Relaxed structures from a DFT study of interstitial Si in HfZrO4 (P21)

They can include metastable forms and reference structures, such as a clean host or a free molecule. Learned potentials proposed many of the starting structures, and made any amorphous part.

A periodic cell (Hf16O64SiZr16, charge +3, atomic moments summing to 0.7 μB), relaxed in HSE06:
97
Lattice="-0.0046 0 10.5321 10.0993 0 5.2652 -0.0023 10.1551 5.266" pbc="T T T"
O 2.452 1.118 1.874
Zr 0.978 2.549 2.567
O 2.86 3.261 3.203
O 0.113 1.249 3.878
O 0.166 6.334 3.899
O 0.169 3.805 4.084
O 2.764 0.679 4.534
O 2.855 5.839 4.604
Hf 3.841 2.473 5.066
Hf 1.197 5.073 5.485
O 2.16 3.277 5.869
O 5.079 1.252 6.043
O 7.358 3.391 6.015
O 2.394 8.629 6.204
O 10.002 1.28 6.483
O 4.892 6.385 6.549
O 4.887 3.801 6.734
O 7.345 0.711 7.109
O 2.199 0.844 7.101
O 2.208 5.862 7.155
O 7.273 5.912 7.205
Zr 6.3 2.499 7.61
Zr 1.09 2.54 7.672
Zr 1.151 7.636 7.8
Zr 6.251 7.675 7.79
Zr 8.891 5.082 8.082
Zr 3.899 5.182 8.073
Zr 3.521 9.757 8.087
O 2.743 3.426 8.443
O 7.942 3.263 8.607
O 5.051 1.197 8.674
O 2.914 7.964 8.786
O 7.869 8.454 8.781
O 0.082 1.256 9.104
O 0.24 6.329 9.222
O 5.311 6.386 9.219
O 5.269 3.789 9.314
O 0.252 3.787 9.382
O 0.164 8.851 9.437
O 5.163 8.971 9.381
O 2.708 0.681 9.623
O 7.781 0.813 9.778
Hf 3.81 2.408 9.754
O 2.96 5.721 9.927
O 7.911 5.79 9.859
Hf 8.866 2.544 10.363
Hf 8.981 7.573 10.412
Hf 3.949 7.543 10.486
Hf 6.194 -0.001 10.701
Hf 6.254 5.043 10.723
Hf 1.247 5.086 10.706
Hf 6.395 9.971 10.723
Hf 1.154 10.139 10.743
O 4.778 1.485 11.328
O 2.58 3.179 11.263
O 7.229 3.282 11.299
O 7.331 8.266 11.349
O 2.369 8.509 11.446
O 9.844 1.25 11.721
O 4.905 6.263 11.838
O 9.932 6.362 11.8
O 9.892 3.824 11.948
O 9.907 8.893 11.925
O 4.998 8.801 12.003
O 4.845 3.713 12.229
O 7.151 0.736 12.436
Si 3.693 2.378 12.448
O 2.213 5.811 12.463
O 7.246 5.75 12.49
Zr 1.167 7.558 13.045
Zr 6.432 2.532 13.091
Zr 6.314 7.548 13.101
Zr 3.702 9.9 13.174
Zr 8.965 5.129 13.396
Zr 3.907 5.194 13.438
Zr 8.912 10.094 13.377
O 4.62 1.573 13.704
O 8.01 3.355 13.945
O 2.855 8.229 14.01
O 7.951 8.338 13.964
O 5.26 6.369 14.504
O 0.212 8.881 14.648
O 5.23 3.8 14.728
O 5.206 8.887 14.659
O 7.699 0.955 14.95
O 7.89 5.871 15.112
Hf 8.957 2.559 15.63
Hf 3.914 7.643 15.728
Hf 8.918 7.586 15.726
Hf 6.223 5.08 16.027
Hf 1.159 10.142 15.971
O 7.303 8.459 16.595
O 9.965 6.333 17.038
O 10.017 3.821 17.201
O 4.924 8.936 17.254
O 9.955 8.86 17.293
Zr 8.88 10.143 18.587

A periodic cell (Hf16O64SiZr16, charge +2), relaxed in HSE06:
97
Lattice="-0.0046 0 10.5321 10.0993 0 5.2652 -0.0023 10.1551 5.266" pbc="T T T"
O 2.206 0.843 1.874
Zr 1.186 2.577 2.488
Zr 3.865 0.056 2.762
O 2.871 3.236 3.425
O 0.218 1.291 3.845
O 5.214 1.287 3.835
O 0.204 6.344 3.856
O 0.206 3.825 4.088
O 7.892 0.74 4.537
O 2.87 0.703 4.566
O 2.816 5.866 4.634
Hf 3.867 2.48 5.161
Hf 1.175 0.002 5.435
Hf 1.145 5.059 5.505
O 2.189 3.282 5.988
O 7.279 3.288 5.975
O 2.22 8.41 6.015
O 4.899 1.22 6.454
O 9.941 1.296 6.457
O 4.873 6.361 6.499
O 4.877 3.789 6.682
O 2.18 0.728 7.162
O 7.269 0.667 7.15
O 7.219 5.796 7.22
O 2.167 5.787 7.253
Zr 1.175 2.517 7.714
Zr 6.302 2.493 7.682
Zr 1.184 7.605 7.734
Zr 6.222 7.62 7.747
Zr 8.961 0.021 8.06
Zr 3.897 4.986 8.131
Zr 8.905 5.067 8.119
O 2.922 3.197 8.553
O 8.039 3.201 8.576
O 7.937 8.336 8.622
O 2.857 8.393 8.628
O 5.241 1.214 9.076
O 0.163 1.26 9.109
O 0.071 6.354 9.095
O 5.516 3.672 9.187
O 5.159 6.374 9.158
O 0.114 3.788 9.296
O 0.176 8.886 9.34
O 5.254 8.926 9.303
O 7.918 0.743 9.815
O 2.838 0.758 9.788
O 7.879 5.821 9.827
O 2.612 5.973 9.913
Hf 3.99 2.533 10.222
Hf 3.862 7.785 10.33
Hf 8.917 2.536 10.359
Hf 8.928 7.619 10.353
Hf 6.188 5.029 10.628
Hf 0.831 5.104 10.629
Hf 1.19 0.015 10.7
Hf 6.238 0.007 10.688
Hf 6.255 10.129 10.696
Si 3.443 4.965 11.031
O 2.297 3.522 11.121
O 7.23 3.302 11.239
O 7.245 8.327 11.241
O 2.201 8.391 11.301
O 4.892 1.299 11.69
O 9.922 1.274 11.717
O 4.599 6.232 11.651
O 9.879 6.346 11.735
O 9.899 3.809 11.948
O 4.88 8.833 11.927
O 9.928 8.892 11.936
O 4.778 3.842 12.036
O 2.335 5.564 12.328
O 7.223 0.736 12.438
O 7.085 5.798 12.437
Zr 6.219 2.523 13.002
Zr 6.264 7.641 13.028
Zr 1.161 7.674 13.039
Zr 8.905 0 13.311
Zr 8.808 5.068 13.283
Zr 3.849 10.127 13.332
Zr 3.899 5.053 13.682
O 7.885 3.257 13.875
O 2.883 8.298 13.906
O 7.909 8.352 13.892
O 5.266 6.373 14.467
O 0.209 8.885 14.585
O 5.229 8.885 14.609
O 5.233 3.797 14.684
O 7.901 5.814 15.11
Hf 8.889 2.487 15.604
Hf 8.886 7.652 15.629
Hf 3.9 7.66 15.698
Hf 6.245 5.083 16.041
O 7.238 8.372 16.522
O 9.891 6.4 17.049
O 9.921 3.827 17.188
O 4.87 8.909 17.214
O 9.924 8.901 17.213

A periodic cell (Hf16O64SiZr16, charge +1, atomic moments summing to 0.7 μB), relaxed in HSE06:
97
Lattice="-0.0046 0 10.5321 10.0993 0 5.2652 -0.0023 10.1551 5.266" pbc="T T T"
O 2.003 0.438 1.977
Zr 1.016 2.393 2.572
Zr 3.856 0.071 2.835
O 2.736 3.66 3.357
O 0.191 6.317 3.835
O 0.096 1.2 3.952
O 5.406 1.203 3.972
O 0.122 3.785 4.132
O 7.966 0.735 4.57
O 2.818 0.825 4.558
O 2.865 5.932 4.614
Hf 3.936 2.524 5.099
Hf 1.198 5.061 5.431
O 2.178 8.324 5.933
O 2.235 3.29 5.95
O 7.307 3.306 5.976
O 4.86 1.266 6.439
O 9.859 1.256 6.49
O 4.873 6.372 6.493
O 4.908 3.816 6.68
O 2.152 0.717 7.168
O 7.221 0.697 7.169
O 2.172 5.794 7.193
O 7.243 5.809 7.197
Zr 1.159 2.529 7.696
Zr 6.282 2.537 7.681
Zr 1.209 7.648 7.713
Zr 6.232 7.642 7.756
Zr 3.879 5.111 8.046
Zr 8.937 5.048 8.058
O 7.942 3.246 8.612
O 2.861 3.27 8.579
O 2.883 8.315 8.638
O 7.938 8.343 8.627
O 5.223 1.24 8.992
O 0.202 1.277 9.132
O 0.209 6.348 9.141
O 5.239 6.347 9.134
O 0.247 3.808 9.349
O 5.28 3.809 9.316
O 0.186 8.867 9.33
O 5.227 8.875 9.333
O 2.854 0.663 9.754
O 7.844 0.765 9.809
O 2.872 5.781 9.831
O 7.898 5.81 9.825
Hf 3.933 2.423 10.049
Hf 3.873 7.606 10.344
Hf 8.862 2.532 10.401
Hf 8.958 7.598 10.354
Hf 6.264 5.098 10.694
Hf 1.14 5.159 10.677
Hf 1.159 10.145 10.71
Hf 6.264 10.129 10.693
O 7.283 8.322 11.237
O 2.231 8.41 11.249
O 7.172 3.299 11.271
O 2.451 2.978 11.405
O 4.869 1.304 11.615
O 9.925 6.328 11.725
O 9.889 1.272 11.752
O 4.896 6.353 11.752
O 4.912 8.87 11.914
O 9.888 8.858 11.909
O 9.918 3.801 11.959
O 4.692 3.787 12.085
O 2.194 5.87 12.381
O 7.215 0.718 12.461
O 7.229 5.783 12.46
Si 3.508 2.703 12.745
Zr 1.183 7.63 12.99
Zr 6.278 7.638 12.981
Zr 6.272 2.497 13.083
Zr 3.85 10.083 13.243
Zr 8.936 5.088 13.339
Zr 8.899 10.118 13.329
Zr 8.923 0.001 13.351
Zr 3.873 5.391 13.431
O 2.954 8.24 13.833
O 7.962 3.258 13.895
O 7.942 8.328 13.895
O 5.31 6.438 14.468
O 5.226 3.865 14.617
O 0.21 8.868 14.575
O 5.246 8.927 14.586
O 7.934 5.817 15.1
Hf 8.965 2.537 15.622
Hf 8.923 7.622 15.637
Hf 3.908 7.695 15.685
Hf 6.252 5.102 15.994
Hf 1.166 10.127 15.977
Hf 6.235 10.131 15.961
O 7.247 8.366 16.513
O 9.918 6.369 16.991
O 10.038 3.834 17.176
O 4.865 8.926 17.222
O 9.923 8.891 17.198

A periodic cell (Hf16O64SiZr16), relaxed in HSE06:
97
Lattice="-0.0046 0 10.5321 10.0993 0 5.2652 -0.0023 10.1551 5.266" pbc="T T T"
O 1.961 0.353 2.007
Zr 1.127 2.432 2.387
Zr 3.869 0.006 2.861
O 2.736 3.618 3.369
O 0.197 6.333 3.831
O 0.156 1.278 3.876
O 5.486 1.153 4.042
O 0.15 3.803 4.063
O 8.006 0.696 4.597
O 2.868 0.789 4.573
O 2.867 5.928 4.589
Hf 3.978 2.503 5.099
Hf 1.178 0.013 5.434
Hf 1.208 5.049 5.408
O 2.245 3.274 5.934
O 2.173 8.29 5.926
O 7.264 3.273 5.976
O 4.867 1.263 6.497
O 9.892 1.262 6.459
O 4.873 6.366 6.482
O 4.919 3.818 6.701
O 2.16 0.706 7.19
O 7.236 0.706 7.205
O 2.17 5.775 7.183
O 7.239 5.809 7.199
Zr 1.173 2.542 7.689
Zr 6.24 2.535 7.746
Zr 1.204 7.639 7.705
Zr 6.244 7.632 7.749
Zr 3.878 5.092 8.056
Zr 8.946 5.066 8.05
O 2.891 3.238 8.539
O 7.902 3.28 8.642
O 2.899 8.295 8.628
O 7.947 8.329 8.62
O 0.209 1.288 9.113
O 5.195 1.28 9.088
O 5.25 6.339 9.126
O 0.179 6.375 9.103
O 0.181 3.842 9.273
O 0.196 8.897 9.332
O 5.224 8.86 9.349
O 5.212 3.815 9.386
O 2.844 0.689 9.844
O 7.888 0.771 9.816
O 2.858 5.816 9.805
O 7.905 5.812 9.829
Hf 3.786 2.493 10.233
Hf 8.961 7.593 10.348
Hf 8.899 2.557 10.367
Hf 3.877 7.59 10.358
Hf 6.255 0.001 10.698
Hf 1.166 5.097 10.665
Hf 6.282 5.08 10.683
Hf 6.291 10.116 10.744
O 2.055 3.299 11.062
O 7.278 8.298 11.235
O 2.233 8.411 11.232
O 7.185 3.294 11.28
O 4.926 1.296 11.691
O 9.912 1.28 11.722
O 4.893 6.322 11.743
O 9.933 6.321 11.706
O 9.919 3.803 11.908
O 9.872 8.847 11.904
O 4.586 3.73 12.05
O 4.914 8.87 11.954
O 2.203 5.888 12.389
O 7.256 0.694 12.467
O 7.216 5.783 12.461
Si 3.647 2.585 12.916
Zr 1.195 7.638 12.975
Zr 6.291 7.633 12.996
Zr 6.267 2.45 13.096
Zr 8.937 5.084 13.322
Zr 3.875 10.133 13.3
Zr 8.945 10.147 13.337
Zr 8.948 -0.001 13.351
Zr 3.87 5.358 13.413
O 7.941 3.265 13.908
O 2.941 8.29 13.851
O 7.949 8.35 13.893
O 5.289 6.443 14.449
O 5.235 3.895 14.623
O 0.212 8.865 14.571
O 5.257 8.938 14.605
O 7.922 5.828 15.094
Hf 8.942 2.551 15.607
Hf 8.936 7.618 15.632
Hf 3.913 7.687 15.673
Hf 6.26 5.091 15.999
Hf 1.154 10.098 15.973
O 7.254 8.363 16.506
O 9.917 6.363 16.995
O 9.888 3.812 17.169
O 4.873 8.917 17.223
O 9.937 8.899 17.191

A periodic cell (Hf16O64SiZr16, charge -1, atomic moments summing to 0.7 μB), relaxed in HSE06:
97
Lattice="-0.0046 0 10.5321 10.0993 0 5.2652 -0.0023 10.1551 5.266" pbc="T T T"
O 2.275 1.044 1.943
Zr 1.175 2.793 2.405
O 2.859 3.339 3.406
O 0.421 1.257 3.797
O 0.15 6.342 3.841
O 5.282 1.279 3.903
O 0.161 3.809 4.059
O 7.902 0.726 4.553
O 2.842 5.843 4.563
O 3.057 0.776 4.796
Hf 3.908 2.571 5.142
Hf 1.188 5.043 5.441
Hf 6.21 0.026 5.455
O 2.172 8.317 5.895
O 2.197 3.263 5.989
O 7.238 3.3 5.968
O 9.921 1.365 6.431
O 4.877 1.316 6.542
O 4.862 6.359 6.471
O 4.885 3.84 6.699
O 7.202 0.761 7.131
O 2.17 5.712 7.168
O 7.206 5.821 7.176
O 2.168 0.695 7.272
Zr 1.18 2.538 7.744
Zr 6.227 2.54 7.742
Zr 1.192 7.583 7.653
Zr 6.194 7.628 7.726
Zr 3.881 0.004 8.113
Zr 3.86 5.09 8.102
Zr 8.869 5.101 8.068
Zr 3.836 10.027 8.219
Si 1.309 10.137 8.189
O 3.09 7.966 8.536
O 2.893 3.221 8.616
O 7.946 3.249 8.601
O 7.918 8.322 8.591
O 0.141 1.274 9.099
O 0.181 6.351 9.121
O 5.231 1.264 9.16
O 5.288 6.308 9.162
O 0.187 3.813 9.321
O 5.225 3.781 9.363
O 0.132 8.89 9.361
O 5.251 8.877 9.353
O 7.941 0.756 9.799
O 7.882 5.762 9.829
O 2.816 0.712 9.89
O 2.887 5.739 9.878
Hf 8.87 7.583 10.312
Hf 3.847 2.503 10.397
Hf 8.896 2.523 10.37
Hf 3.901 7.549 10.364
Hf 6.233 0.02 10.714
Hf 6.208 5.044 10.719
Hf 1.139 5.134 10.667
Hf 1.294 10.111 10.8
O 7.262 3.267 11.231
O 2.19 3.372 11.219
O 2.215 8.302 11.215
O 7.159 8.318 11.205
O 4.897 1.278 11.736
O 9.944 1.266 11.69
O 9.92 6.299 11.705
O 9.684 8.768 11.739
O 4.85 6.323 11.761
O 9.913 3.788 11.941
O 4.864 3.796 11.967
O 4.85 8.909 11.953
O 7.247 0.73 12.431
O 7.211 5.781 12.447
O 2.12 5.758 12.476
Zr 6.206 2.515 13.013
Zr 1.178 7.604 13.023
Zr 6.208 7.616 12.977
Zr 8.863 10.061 13.247
Zr 8.915 5.079 13.317
Zr 3.859 5.092 13.356
O 7.92 3.259 13.859
O 2.911 8.307 13.853
O 7.903 8.267 13.868
O 5.223 6.357 14.403
O 5.245 3.831 14.598
O 0.192 8.885 14.556
O 5.25 8.895 14.606
O 7.904 5.808 15.097
Hf 8.896 2.542 15.601
Hf 3.885 7.623 15.627
Hf 8.9 7.613 15.631
Hf 6.223 5.083 15.969
Hf 1.082 10.085 16.013
O 7.251 8.379 16.513
O 9.899 6.393 16.995
O 9.866 3.903 17.155
O 4.867 8.903 17.2
O 9.955 8.889 17.226
Zr 8.927 10.153 18.578

A periodic cell (Hf16O64SiZr16, charge -2), relaxed in HSE06:
97
Lattice="-0.0046 0 10.5321 10.0993 0 5.2652 -0.0023 10.1551 5.266" pbc="T T T"
Si 1.572 0.243 1.829
Zr 1.09 2.624 2.467
O 2.74 3.463 3.528
O 0.18 6.314 3.832
O 5.242 1.262 3.88
O 0.217 1.37 4.096
O 0.096 3.854 4.104
O 2.876 5.84 4.545
O 2.87 0.682 4.626
O 7.886 0.746 4.55
Hf 3.834 2.528 5.064
Hf 1.201 5.087 5.429
Hf 1.13 0.041 5.459
O 2.127 8.015 5.799
O 2.189 3.242 6.037
O 7.222 3.284 5.956
O 4.826 1.269 6.446
O 4.852 6.308 6.445
O 4.87 3.781 6.707
O 9.369 1.647 6.811
O 7.095 0.594 7.207
O 2.125 0.687 7.248
O 2.146 5.707 7.207
O 7.198 5.79 7.171
Zr 6.256 2.508 7.736
Zr 6.196 7.587 7.714
Zr 1.201 7.692 7.671
Zr 1.169 2.557 7.765
Zr 3.964 0.058 7.996
Zr 9.022 0.076 8.053
Zr 3.833 5.025 8.1
Zr 8.887 5.09 8.086
Zr 3.9 10.026 8.146
O 2.997 8.102 8.585
O 7.826 8.332 8.6
O 2.866 3.211 8.668
O 7.862 3.317 8.664
O 5.29 1.262 9.072
O 5.231 6.3 9.11
O 0.162 6.374 9.086
O 0.206 1.191 9.202
O 0.179 3.802 9.321
O 0.17 8.902 9.325
O 5.182 3.775 9.413
O 5.24 8.844 9.355
O 3.022 0.763 9.785
O 7.924 0.778 9.814
O 2.857 5.773 9.847
O 7.862 5.824 9.837
Hf 8.924 2.565 10.404
Hf 3.865 7.548 10.367
Hf 8.876 7.587 10.36
Hf 3.815 2.519 10.502
Hf 6.206 5.037 10.706
Hf 1.133 5.117 10.673
Hf 6.228 10.144 10.712
O 2.159 3.434 11.246
O 7.19 8.314 11.201
O 2.177 8.354 11.208
O 7.248 3.311 11.286
O 5.073 1.288 11.613
O 4.871 6.309 11.717
O 9.908 6.342 11.707
O 9.861 1.302 11.849
O 9.829 8.899 11.791
O 9.928 3.823 11.95
O 4.827 8.848 11.93
O 4.846 3.775 12.013
O 7.219 0.669 12.435
O 7.225 5.807 12.446
O 2.174 5.882 12.418
O 2.833 1.452 12.569
Zr 1.11 7.593 12.87
Zr 6.223 2.499 13
Zr 6.247 7.617 12.968
Zr 8.862 0.004 13.316
Zr 3.817 5.054 13.349
Zr 8.913 5.083 13.315
O 7.912 3.259 13.87
O 7.914 8.338 13.853
O 2.711 8.521 13.961
O 5.214 6.342 14.36
O 0.011 8.726 14.37
O 5.207 8.877 14.536
O 5.205 3.795 14.611
O 7.881 5.809 15.079
Hf 1.454 9.766 15.266
Hf 8.91 2.528 15.644
Hf 3.934 7.55 15.612
Hf 8.888 7.639 15.564
Hf 6.256 10.143 15.889
Hf 6.223 5.036 15.967
O 7.207 8.325 16.469
O 9.876 6.421 16.964
O 9.863 8.928 17.12
O 9.905 3.97 17.177
O 4.827 8.864 17.16

A periodic cell (Hf16O64SiZr16, charge -3, atomic moments summing to 0.7 μB), relaxed in HSE06:
97
Lattice="-0.0046 0 10.5321 10.0993 0 5.2652 -0.0023 10.1551 5.266" pbc="T T T"
O 2.184 0.66 1.962
Zr 1.083 2.46 2.545
Zr 3.856 0 2.858
O 2.864 3.207 3.376
O 5.229 1.284 3.873
O 0.2 6.358 3.917
O 0.415 1.113 4.044
O 0.271 3.817 4.142
O 2.919 0.623 4.64
O 7.926 0.623 4.622
O 2.866 5.802 4.606
Hf 3.835 2.52 5.071
Hf 1.191 5.052 5.475
O 6.981 2.971 5.627
O 2.133 3.172 5.986
O 2.2 8.289 6.015
O 10.001 1.158 6.421
O 4.808 1.215 6.481
O 4.923 6.36 6.511
O 4.62 3.774 6.567
O 2.191 5.755 7.236
O 7.066 0.353 7.296
O 2.168 0.645 7.25
O 6.737 4.523 7.577
Zr 6.068 2.515 7.658
Zr 6.236 7.707 7.693
Zr 1.187 2.491 7.785
Zr 1.149 7.574 7.809
Si 8.477 2.705 8.003
Zr 8.776 5.237 8.03
Zr 3.926 5.069 8.084
Zr 8.938 0.007 8.159
O 2.871 8.297 8.646
O 2.847 3.241 8.656
O 7.908 8.365 8.68
O 0.146 1.224 9.133
O 0.158 6.273 9.136
O 5.253 6.376 9.126
O 5.178 1.289 9.162
O 0.187 3.747 9.367
O 5.117 3.803 9.419
O 0.149 8.797 9.415
O 5.232 8.892 9.35
O 2.862 5.798 9.845
O 7.879 5.85 9.808
O 2.834 0.729 9.856
O 7.951 0.73 9.909
Hf 3.818 2.528 10.419
Hf 3.9 7.59 10.374
Hf 8.943 7.609 10.397
Hf 9.037 2.49 10.464
Hf 6.214 0.097 10.71
Hf 1.207 5.019 10.697
Hf 6.226 5.052 10.693
Hf 1.19 10.043 10.768
Hf 6.224 10.108 10.757
O 7.283 3.283 11.18
O 7.213 8.241 11.227
O 2.149 3.245 11.299
O 2.226 8.272 11.282
O 4.867 6.312 11.726
O 9.923 1.185 11.809
O 4.836 1.299 11.779
O 9.906 6.306 11.757
O 4.829 8.833 11.949
O 4.88 3.804 11.965
O 9.957 3.776 11.995
O 9.906 8.831 12.001
O 7.193 0.769 12.51
O 2.202 5.733 12.489
O 7.205 5.736 12.458
Zr 6.221 2.561 13.043
Zr 1.208 7.542 13.037
Zr 6.247 7.614 13.012
Zr 8.911 5.025 13.348
Zr 3.898 5.062 13.371
Zr 3.882 10.124 13.361
O 7.998 3.154 13.805
O 2.881 8.317 13.934
O 7.918 8.184 13.968
O 5.195 6.397 14.38
O 5.207 3.854 14.583
O 0.184 8.865 14.644
O 5.232 8.913 14.635
O 7.897 5.611 15.085
Hf 8.867 2.436 15.634
Hf 3.9 7.59 15.649
Hf 8.772 7.467 15.77
Hf 1.208 10.072 15.992
Hf 6.284 4.934 16.151
O 7.26 8.63 16.521
O 10.061 6.294 16.978
O 9.784 3.768 17.184
O 4.845 8.912 17.214
O 7.622 6.471 17.33
O 9.929 8.797 17.298
Zr 8.894 10.116 18.613

A periodic cell (Hf16O64SiZr16, charge -4), relaxed in HSE06:
97
Lattice="-0.0046 0 10.5321 10.0993 0 5.2652 -0.0023 10.1551 5.266" pbc="T T T"
O 2.18 0.677 1.96
Zr 1.025 2.517 2.513
Zr 3.843 0.005 2.856
O 2.838 3.23 3.379
O 5.219 1.286 3.879
O 0.204 6.35 3.89
O 0.404 1.141 4.048
O 0.231 3.828 4.137
O 2.909 0.629 4.638
O 2.862 5.802 4.602
O 7.938 0.644 4.667
Hf 3.817 2.525 5.061
Hf 1.182 5.05 5.46
O 6.961 2.97 5.623
O 2.113 3.173 5.978
O 2.199 8.294 6.011
O 10.008 1.181 6.435
O 4.794 1.207 6.476
O 4.597 3.781 6.546
O 4.929 6.359 6.498
O 2.192 5.756 7.227
O 7.033 0.285 7.317
O 2.165 0.646 7.258
O 6.71 4.512 7.578
Zr 6.017 2.507 7.671
Zr 6.256 7.693 7.698
Zr 1.181 2.509 7.787
Zr 1.145 7.588 7.796
Zr 8.801 5.115 8.003
Si 8.406 2.622 8.062
Zr 3.932 5.074 8.076
O 2.871 3.227 8.637
O 2.866 8.304 8.638
O 7.908 8.387 8.684
O 0.16 6.281 9.116
O 5.277 6.376 9.114
O 0.166 1.241 9.176
O 5.191 1.269 9.178
O 0.216 3.762 9.313
O 5.12 3.803 9.423
O 0.155 8.801 9.419
O 5.229 8.894 9.354
O 2.909 5.816 9.815
O 7.895 5.826 9.793
O 2.845 0.719 9.863
O 7.987 0.606 10.019
Hf 3.829 2.524 10.425
Hf 3.9 7.594 10.368
Hf 8.941 7.591 10.374
Hf 8.995 2.457 10.479
Hf 6.2 0.07 10.734
Hf 6.239 5.049 10.684
Hf 1.213 5.054 10.661
Hf 1.177 10.064 10.768
Hf 6.227 10.105 10.76
O 7.267 3.255 11.206
O 7.21 8.214 11.209
O 2.207 3.268 11.285
O 2.227 8.298 11.271
O 4.887 6.311 11.702
O 9.912 6.313 11.742
O -0.001 6.363 11.677
O 9.926 1.201 11.845
O 4.836 1.298 11.794
O 4.895 3.803 11.973
O 9.939 3.783 11.975
O 4.822 8.823 11.95
O 9.901 8.843 12
O 7.184 0.745 12.546
O 7.212 5.726 12.453
O 2.227 5.777 12.462
Zr 1.192 7.559 13.021
Zr 6.247 7.614 13.002
Zr 6.229 2.561 13.066
Zr 8.917 5.02 13.344
Zr 3.889 5.059 13.35
Zr 3.876 10.119 13.362
Zr 8.906 10.154 13.464
O 8.008 3.151 13.825
O 2.876 8.32 13.931
O 7.918 8.152 13.972
O 5.18 6.398 14.353
O 5.197 3.854 14.578
O 0.185 8.868 14.646
O 5.224 8.904 14.639
O 7.904 5.594 15.096
Hf 3.893 7.585 15.643
Hf 8.879 2.485 15.713
Hf 8.765 7.467 15.784
Hf 1.203 10.089 16.002
Hf 6.282 4.919 16.155
O 7.207 8.565 16.515
O 9.986 3.916 17.052
O 4.836 8.905 17.228
O 9.908 8.833 17.303
O 7.657 6.44 17.357
Zr 8.905 10.15 18.655

A periodic cell (Hf16O64SiZr16, charge +3, atomic moments summing to 0.7 μB), relaxed in HSE06:
97
Lattice="-0.0046 0 10.5321 10.0993 0 5.2652 -0.0023 10.1551 5.266" pbc="T T T"
O 2.442 1.083 1.939
Zr 0.981 2.547 2.559
O 2.862 3.255 3.206
O 0.151 1.239 3.87
O 0.162 6.325 3.885
O 0.177 3.8 4.082
O 2.803 0.657 4.561
O 2.841 5.842 4.601
Hf 3.844 2.471 5.089
Hf 1.186 5.061 5.468
O 2.174 3.276 5.884
O 7.348 3.384 6.011
O 5.031 1.242 6.176
O 2.389 8.655 6.284
O 10.007 1.265 6.474
O 4.88 6.39 6.531
O 4.879 3.799 6.734
O 7.364 0.738 7.109
O 2.116 0.785 7.124
O 2.205 5.885 7.147
O 7.261 5.885 7.201
Zr 6.312 2.525 7.628
Zr 1.105 2.522 7.679
Zr 1.132 7.561 7.783
Zr 6.28 7.662 7.751
Zr 8.905 5.081 8.063
Zr 3.91 5.177 8.076
Zr 3.658 9.818 8.061
O 2.696 3.496 8.507
O 7.956 3.255 8.61
O 2.82 8.171 8.795
O 7.883 8.424 8.75
O 5.337 1.14 8.919
O 0.086 1.243 9.105
O 0.224 6.306 9.184
O 5.282 6.42 9.198
O 5.257 3.817 9.289
O 0.214 3.78 9.392
O 0.196 8.845 9.387
O 5.181 9.016 9.359
O 2.752 0.621 9.713
Hf 3.831 2.357 9.699
O 7.883 0.759 9.813
O 7.893 5.8 9.845
O 2.916 5.82 9.888
Hf 8.881 2.532 10.369
Hf 8.964 7.56 10.389
Hf 3.925 7.592 10.478
Hf 6.197 0.032 10.646
Hf 1.253 5.067 10.693
Hf 6.237 5.052 10.712
Hf 6.384 9.986 10.768
Hf 1.165 10.122 10.754
O 2.568 3.147 11.261
O 7.223 3.28 11.275
O 4.739 1.474 11.376
O 7.353 8.302 11.351
O 2.31 8.436 11.403
O 9.832 1.249 11.725
O 4.88 6.277 11.815
O 9.924 6.344 11.783
O 9.899 3.813 11.949
O 4.992 8.809 11.979
O 9.973 8.874 11.964
O 4.841 3.723 12.229
O 7.137 0.733 12.421
Si 3.68 2.398 12.429
O 2.197 5.774 12.464
O 7.225 5.752 12.476
Zr 1.199 7.57 13.032
Zr 6.424 2.531 13.068
Zr 6.284 7.557 13.095
Zr 3.794 10.059 13.231
Zr 8.933 5.104 13.388
Zr 3.896 5.195 13.431
Zr 8.913 10.09 13.384
O 4.638 1.584 13.735
O 7.992 3.337 13.94
O 7.949 8.331 13.945
O 2.835 8.26 14.016
O 5.247 6.361 14.493
O 0.188 8.871 14.65
O 5.222 3.797 14.735
O 5.222 8.849 14.656
O 7.688 0.933 14.95
O 7.881 5.866 15.103
Hf 8.949 2.542 15.636
Hf 8.925 7.59 15.704
Hf 3.881 7.657 15.698
Hf 1.144 10.126 15.941
Hf 6.213 5.084 16.014
O 7.308 8.436 16.568
O 9.963 6.318 17.006
O 10.004 3.809 17.202
O 4.945 8.944 17.235
O 9.94 8.852 17.276
Zr 8.873 10.14 18.568
